Relaxed crystal structures

Cu2SnO5 (P63/mmc), relaxed in r2SCAN+rVV10:
{"group": "P6_3/mmc", "cell": {"a": 3.049, "c": 22.202}, "sites": [["Cu", "4e", 0, 0, 0.1932], ["Sn", "2a", 0, 0, 0], ["O", "2c", "1/3", "2/3", 0.25], ["O", "4f", "1/3", "2/3", 0.0475], ["O", "4f", "1/3", "2/3", 0.6556]]}

Cu2SnO5 (P2/c), relaxed in r2SCAN+rVV10:
{"group": "P2/c", "cell": {"a": 5.958, "b": 3.173, "c": 10.249, "beta": 89.21}, "sites": [["Sn", "2d", 0.5, 0, 0], ["Cu", "4g", 0.0813, 0.2523, 0.1042], ["O", "4g", 0.1732, 0.0488, 0.9405], ["O", "4g", 0.3763, 0.4681, 0.1145], ["O", "2e", 0, 0.5062, 0.25]]}

Cu2O3 (Fdd2), relaxed in r2SCAN+rVV10:
{"group": "Fdd2", "cell": {"a": 11.919, "b": 9.561, "c": 3.375}, "sites": [["Cu", "16b", 0.047, 0.1332, 0], ["O", "16b", 0.0819, 0.2686, 0.3812], ["O", "8a", 0, 0, 0.6662]]}

Cu2SnO5 (Cmcm), relaxed in r2SCAN+rVV10:
{"group": "Cmcm", "cell": {"a": 3.861, "b": 9.625, "c": 9.919}, "sites": [["Sn", "4c", 0, 0.1959, 0.25], ["Cu", "8f", 0, 0.1428, 0.5565], ["O", "4c", 0, 0.7722, 0.25], ["O", "8f", 0, 0.047, 0.1127], ["O", "8f", 0, 0.3133, 0.0652]]}

Cu2SnO5 (P21/c), relaxed in r2SCAN+rVV10:
{"group": "P2_1/c", "cell": {"a": 3.241, "b": 4.55, "c": 23.419, "beta": 98.15}, "sites": [["Cu", "2a", 0, 0, 0], ["Cu", "2d", 0.5, 0.5, 0], ["Cu", "4e", 0.5635, 0.0735, 0.1065], ["Sn", "4e", 0.1935, 0.5748, 0.1976], ["O", "4e", 0.8598, 0.2719, 0.0521], ["O", "4e", 0.3734, 0.795, 0.0499], ["O", "4e", 0.6426, 0.3995, 0.1539], ["O", "4e", 0.149, 0.936, 0.1444], ["O", "4e", 0.741, 0.7554, 0.2403]]}

Cu3O4 (P-1), relaxed in r2SCAN+rVV10:
{"group": "P-1", "cell": {"a": 4.524, "b": 3.457, "c": 4.922, "alpha": 89.25, "beta": 81.7, "gamma": 86.04}, "sites": [["Cu", "1a", 0, 0, 0], ["Cu", "1e", 0.5, 0.5, 0], ["Cu", "1g", 0, 0.5, 0.5], ["O", "2i", 0.2314, 0.8053, 0.2508], ["O", "2i", 0.7791, 0.3443, 0.2355]]}

Cu2SnO5 (P1), relaxed in r2SCAN+rVV10:
{"group": "P1", "cell": {"a": 4.743, "b": 3.206, "c": 30.299, "alpha": 89.44, "beta": 94.47, "gamma": 90.3}, "sites": [["Sn", "1a", 0.5215, 0.5, 0.0633], ["Sn", "1a", 0.0716, -0.007, 0.1427], ["Sn", "1a", 0.6105, 0.486, 0.2211], ["Sn", "1a", 0.1498, -0.0207, 0.2995], ["Sn", "1a", 0.6876, 0.4752, 0.378], ["O", "1a", 0.3814, 0.0025, 0.028], ["O", "1a", 0.7628, -0.0019, 0.092], ["O", "1a", 0.2558, 0.4965, 0.1122], ["O", "1a", 0.8911, 0.4896, 0.1726], ["O", "1a", 0.4029, -0.0119, 0.19], ["O", "1a", 0.8196, -0.016, 0.2513], ["O", "1a", 0.3241, 0.4823, 0.2682], ["O", "1a", 0.9739, 0.4765, 0.3302], ["O", "1a", 0.492, -0.026, 0.3452], ["O", "1a", 0.8831, -0.0211, 0.4106], ["O", "1a", 0.3529, 0.4627, 0.4175], ["Cu", "1a", 0.2225, 0.0042, 0.4461], ["Cu", "1a", 0.3498, 0.4964, 0.528], ["Cu", "1a", 0.8491, -0.0049, 0.5234], ["Cu", "1a", 0.4599, 0.0185, 0.6115], ["Cu", "1a", 0.9571, 0.5241, 0.6106], ["Cu", "1a", 0.5556, 0.5111, 0.697], ["Cu", "1a", 1.0552, 0.0112, 0.6964], ["Cu", "1a", 0.6543, -0.0084, 0.7846], ["Cu", "1a", 0.1471, 0.5063, 0.7806], ["Cu", "1a", 0.2541, 0.0189, 0.8606], ["O", "1a", 1.0479, 0.634, 0.488], ["O", "1a", 0.495, 0.1063, 0.492], ["O", "1a", 0.1629, 0.8307, 0.5685], ["O", "1a", 0.6581, 0.319, 0.5678], ["O", "1a", 0.2565, 0.7121, 0.6537], ["O", "1a", 0.7575, 0.2155, 0.6536], ["O", "1a", 0.354, 0.8129, 0.7392], ["O", "1a", 0.8518, 0.3001, 0.7394], ["O", "1a", 0.4312, 0.6832, 0.8234], ["O", "1a", 0.9651, 0.1959, 0.822], ["O", "1a", 0.4538, 0.0206, 0.9155], ["O", "1a", 0.2307, 0.2515, 0.9167], ["O", "1a", 0.8657, 0.6392, 0.9692], ["O", "1a", 0.9027, 0.4883, 1.0057]]}

Cu2SnO5 (P2), relaxed in r2SCAN+rVV10:
{"group": "P2", "cell": {"a": 9.596, "b": 3.199, "c": 27.675, "beta": 96.36}, "sites": [["O", "1a", 0, 0.667, 0], ["O", "1c", 0.5, 0.1835, 0], ["Cu", "2e", 0.1387, 0.0221, 0.0211], ["Cu", "2e", 0.6424, 0.529, 0.0202], ["O", "2e", 0.282, 0.4094, 0.037], ["O", "2e", 0.7866, 0.905, 0.0367], ["O", "2e", 0.0505, 0.1386, 0.0765], ["O", "2e", 0.5567, 0.6558, 0.0751], ["Cu", "2e", 0.42, 0.2608, 0.0878], ["Cu", "2e", 0.915, 0.7435, 0.0889], ["Cu", "2e", 0.403, 0.8093, 0.177], ["Cu", "2e", 0.9029, 0.2744, 0.1796], ["Cu", "2e", 0.6644, 0.7603, 0.1342], ["Cu", "2e", 0.1579, 0.3071, 0.1348], ["O", "2e", 0.532, 0.132, 0.1478], ["O", "2e", 0.0169, 0.6503, 0.1487], ["O", "2e", 0.2936, 0.9485, 0.1202], ["O", "2e", 0.7937, 0.3844, 0.1184], ["O", "2e", 0.26, 0.4882, 0.1923], ["O", "2e", 0.7729, 0.8579, 0.1943], ["O", "2e", 0.526, 0.5351, 0.221], ["O", "2e", 0.0458, 0.1763, 0.2262], ["Cu", "2e", 0.6726, 0.84, 0.2492], ["Cu", "2e", 0.1593, 0.6603, 0.2503], ["O", "2e", 0.5452, 0.7705, 0.2965], ["O", "2e", 0.0439, 0.703, 0.3011], ["O", "2e", 0.779, 0.2513, 0.2766], ["O", "2e", 0.2744, 0.1801, 0.2752], ["Sn", "2e", 0.4431, 0.2483, 0.3277], ["Sn", "2e", 0.9466, 0.2079, 0.329], ["O", "2e", 0.361, 0.7378, 0.3614], ["O", "2e", 0.8601, 0.7151, 0.3627], ["O", "2e", 0.1154, 0.2204, 0.3826], ["O", "2e", 0.613, 0.2329, 0.3806], ["Sn", "2e", 0.2228, 0.723, 0.4145], ["Sn", "2e", 0.7218, 0.7293, 0.4141], ["O", "2e", 0.3322, 0.2251, 0.4472], ["O", "2e", 0.8291, 0.2269, 0.4476], ["O", "2e", 0.5865, 0.7278, 0.4667], ["O", "2e", 0.0873, 0.7241, 0.4671], ["Sn", "1d", 0.5, 0.2277, 0.5], ["Sn", "1b", 0, 0.2243, 0.5]]}

Cu2SnO5 (C2/c), relaxed in r2SCAN+rVV10:
{"group": "C2/c", "cell": {"a": 9.648, "b": 5.211, "c": 7.196, "beta": 110.97}, "sites": [["Sn", "4a", 0, 0, 0], ["Cu", "8f", 0.1236, 0.5089, 0.2116], ["O", "8f", 0.0836, 0.6485, 0.444], ["O", "8f", 0.1944, 0.1638, 0.6626], ["O", "4e", 0, 0.2037, 0.25]]}

Cu2SnO5 (P1), relaxed in r2SCAN+rVV10:
{"group": "P1", "cell": {"a": 4.734, "b": 3.216, "c": 42.069, "alpha": 91.64, "beta": 88.92, "gamma": 90.16}, "sites": [["Sn", "1a", 0.5006, 0.5, 0.0448], ["Sn", "1a", 0.0022, 1.0216, 0.1018], ["Sn", "1a", 0.4927, 0.5426, 0.1581], ["Sn", "1a", -0.0166, 1.0637, 0.2144], ["Sn", "1a", 0.4739, 0.5847, 0.2708], ["Sn", "1a", -0.0353, 1.1061, 0.3271], ["Sn", "1a", 0.4546, 0.6298, 0.3835], ["O", "1a", 0.3777, -0.0097, 0.0199], ["O", "1a", 0.7274, 1.0083, 0.0651], ["O", "1a", 0.2075, 0.5139, 0.0802], ["O", "1a", 0.8013, 0.5292, 0.1231], ["O", "1a", 0.3021, 1.034, 0.1361], ["O", "1a", 0.6851, 1.051, 0.1796], ["O", "1a", 0.1804, 0.5558, 0.1923], ["O", "1a", 0.7847, 0.5714, 0.236], ["O", "1a", 0.2853, 1.0761, 0.2485], ["O", "1a", 0.6645, 1.0933, 0.2924], ["O", "1a", 0.1589, 0.5977, 0.3047], ["O", "1a", 0.7694, 0.6145, 0.349], ["O", "1a", 0.2778, 1.1173, 0.36], ["O", "1a", 0.6309, 1.1442, 0.4066], ["O", "1a", 0.0955, 0.6288, 0.412], ["Cu", "1a", -0.0527, 1.1794, 0.4323], ["Cu", "1a", 0.0247, 0.7024, 0.491], ["Cu", "1a", 0.5277, 1.1998, 0.4879], ["Cu", "1a", 0.0843, 0.2543, 0.5509], ["Cu", "1a", 0.5839, 0.7601, 0.5506], ["Cu", "1a", 0.1169, 0.765, 0.6125], ["Cu", "1a", 0.6188, 1.2648, 0.6125], ["Cu", "1a", 0.6188, 0.8238, 0.6745], ["Cu", "1a", 1.117, 0.3238, 0.6745], ["Cu", "1a", 0.5771, 0.3203, 0.7363], ["Cu", "1a", 1.0756, 0.8208, 0.7364], ["Cu", "1a", 0.0052, 0.3578, 0.7968], ["Cu", "1a", 0.5025, 0.8774, 0.7987], ["Cu", "1a", 0.9045, 0.8564, 0.8531], ["O", "1a", 0.7443, 0.8259, 0.4621], ["O", "1a", 0.1908, 0.2908, 0.4656], ["O", "1a", -0.1888, 1.0537, 0.5202], ["O", "1a", 0.3116, 0.5411, 0.5198], ["O", "1a", -0.1454, 0.9672, 0.5815], ["O", "1a", 0.3559, 0.4689, 0.5814], ["O", "1a", 0.3779, 0.5547, 0.6433], ["O", "1a", 0.8781, 0.0542, 0.6434], ["O", "1a", 0.3544, 0.6036, 0.7055], ["O", "1a", 0.855, 0.1011, 0.7055], ["O", "1a", 0.3013, 0.5415, 0.7673], ["O", "1a", 0.7916, 0.0253, 0.7669], ["O", "1a", 0.7164, 0.207, 0.8277], ["O", "1a", 0.1901, 0.7318, 0.8248], ["O", "1a", 0.9624, 0.5645, 0.8905], ["O", "1a", 0.7187, 0.7399, 0.8935], ["O", "1a", 0.4917, 0.1726, 0.9475], ["O", "1a", 0.2621, 0.0998, 0.9368], ["O", "1a", 0.9065, 0.6733, 0.9778], ["O", "1a", 0.9109, 0.4724, 0.0015]]}

Cu2O3 (R-3c), relaxed in r2SCAN+rVV10:
{"group": "R-3c", "cell": {"a": 4.902, "c": 13.39}, "sites": [["Cu", "12c", 0, 0, 0.348], ["O", "18e", 0.3058, 0, 0.25]]}

Cu2SnO5 (C2/c), relaxed in r2SCAN+rVV10:
{"group": "C2/c", "cell": {"a": 62.199, "b": 4.877, "c": 5.427, "beta": 92.34}, "sites": [["Cu", "8f", 0.0111, 0.2496, 0.0464], ["Cu", "8f", 0.0461, 0.2504, 0.4083], ["Cu", "8f", 0.0684, 0.7493, 0.5011], ["Cu", "8f", 0.1034, 0.7492, 0.8634], ["Cu", "8f", 0.1253, 0.2464, 0.9562], ["Sn", "8f", 0.1644, 0.2469, 0.3093], ["Sn", "8f", 0.2071, 0.2501, 0.656], ["Sn", "4c", 0.25, 0.25, 0], ["O", "4e", 0, 0.9431, 0.25], ["O", "8f", 0.0175, 0.4042, 0.3877], ["O", "8f", 0.0398, 0.0957, 0.0673], ["O", "8f", 0.0572, 0.4428, 0.7047], ["O", "8f", 0.0747, 0.9028, 0.8425], ["O", "8f", 0.097, 0.595, 0.5213], ["O", "8f", 0.1139, 0.9433, 0.1615], ["O", "8f", 0.1328, 0.4121, 0.2892], ["O", "8f", 0.1535, 0.094, -0.0195], ["O", "8f", 0.1766, 0.4245, 0.6258], ["O", "8f", 0.1949, 0.0761, 0.3388], ["O", "8f", 0.2197, 0.428, 0.97], ["O", "8f", 0.2374, 0.0722, 0.6858]]}

Cu2SnO5 (C2/c), relaxed in r2SCAN+rVV10:
{"group": "C2/c", "cell": {"a": 12.631, "b": 4.883, "c": 5.436, "beta": 101.92}, "sites": [["Cu", "8f", 0.0549, 0.2474, 0.0675], ["Sn", "4d", 0.25, 0.25, 0.5], ["O", "4e", 0, 0.9434, 0.25], ["O", "8f", 0.091, 0.4114, 0.4162], ["O", "8f", 0.1978, 0.0949, 0.1512]]}

Cu2SnO5 (C2/c), relaxed in r2SCAN:
{"group": "C2/c", "cell": {"a": 12.67, "b": 4.896, "c": 5.453, "beta": 102.01}, "sites": [["Cu", "8f", 0.0549, 0.2473, 0.0678], ["Sn", "4d", 0.25, 0.25, 0.5], ["O", "4e", 0, 0.9439, 0.25], ["O", "8f", 0.091, 0.4113, 0.4164], ["O", "8f", 0.1977, 0.0941, 0.1522]]}

Cu2SnO5 (P21/c), relaxed in r2SCAN+rVV10:
{"group": "P2_1/c", "cell": {"a": 24.851, "b": 4.878, "c": 5.426, "beta": 90.19}, "sites": [["Cu", "4e", 0.0437, 0.0005, 0.3278], ["Cu", "4e", 0.0995, 0.0006, 0.7462], ["Cu", "4e", 0.187, 0.4991, 0.9015], ["Cu", "4e", 0.2419, 0.5035, 0.3199], ["Sn", "4e", 0.3396, 0.5031, 0.9864], ["Sn", "4e", 0.4464, 0.0004, 0.1612], ["O", "4e", 0.0279, 0.6544, 0.1656], ["O", "4e", 0.0715, 0.1928, 0.0371], ["O", "4e", 0.1153, 0.6528, 0.908], ["O", "4e", 0.171, 0.155, 0.7404], ["O", "4e", 0.2133, 0.6933, 0.6087], ["O", "4e", 0.2605, 0.162, 0.4905], ["O", "4e", 0.3124, 0.6559, 0.3098], ["O", "4e", 0.37, 0.1742, 0.1759], ["O", "4e", 0.4159, 0.6736, 0.9724], ["O", "4e", 0.4777, 0.1765, 0.8526]]}
